Relaxed point defects in YSnNi4 (F-43m)

Each is one defect in a periodic cell, named by the atoms that it adds and removes. Nearby atoms may have rearranged, and its site needn't be the most stable one. Unless it was free, the lattice is the bulk crystal's, which may come from another functional.

One interstitial C atom (CNi16Sn4Y4, net moment 2.1 μB), relaxed in r2SCAN with the lattice free:
25
Lattice="-7.0579 -0.0004 0.0004 7.0575 0.2242 -7.1195 7.0583 -7.1188 0.2235" pbc="T T T"
Y 7.052 0.104 -7.007
Ni 6.23 -4.314 -6.131
Ni 7.958 -2.497 -6.148
Ni 2.709 -0.801 -6.102
Ni 11.514 -6.141 -5.921
Sn 5.268 -1.626 -5.277
Sn 8.915 -5.185 -5.165
Ni 2.709 -2.451 -4.452
Ni 4.456 -4.23 -4.409
Ni 0.9 -0.755 -4.405
Ni 6.23 -6.057 -4.199
Y 7.053 -3.356 -3.547
Y 3.631 -6.912 -3.22
Ni 2.662 -4.092 -2.81
Ni 4.456 -2.494 -2.673
Ni -0.828 -0.773 -2.589
Ni 8.016 -6.184 -2.492
Sn 1.858 -1.738 -1.717
C 2.291 -5.298 -1.605
Sn 5.699 -5.298 -1.605
Ni -0.828 -2.704 -0.845
Ni -2.602 -0.983 -0.761
Ni 0.958 -4.412 -0.719
Ni 2.662 -6.503 -0.4
Y 3.631 -3.683 0.01
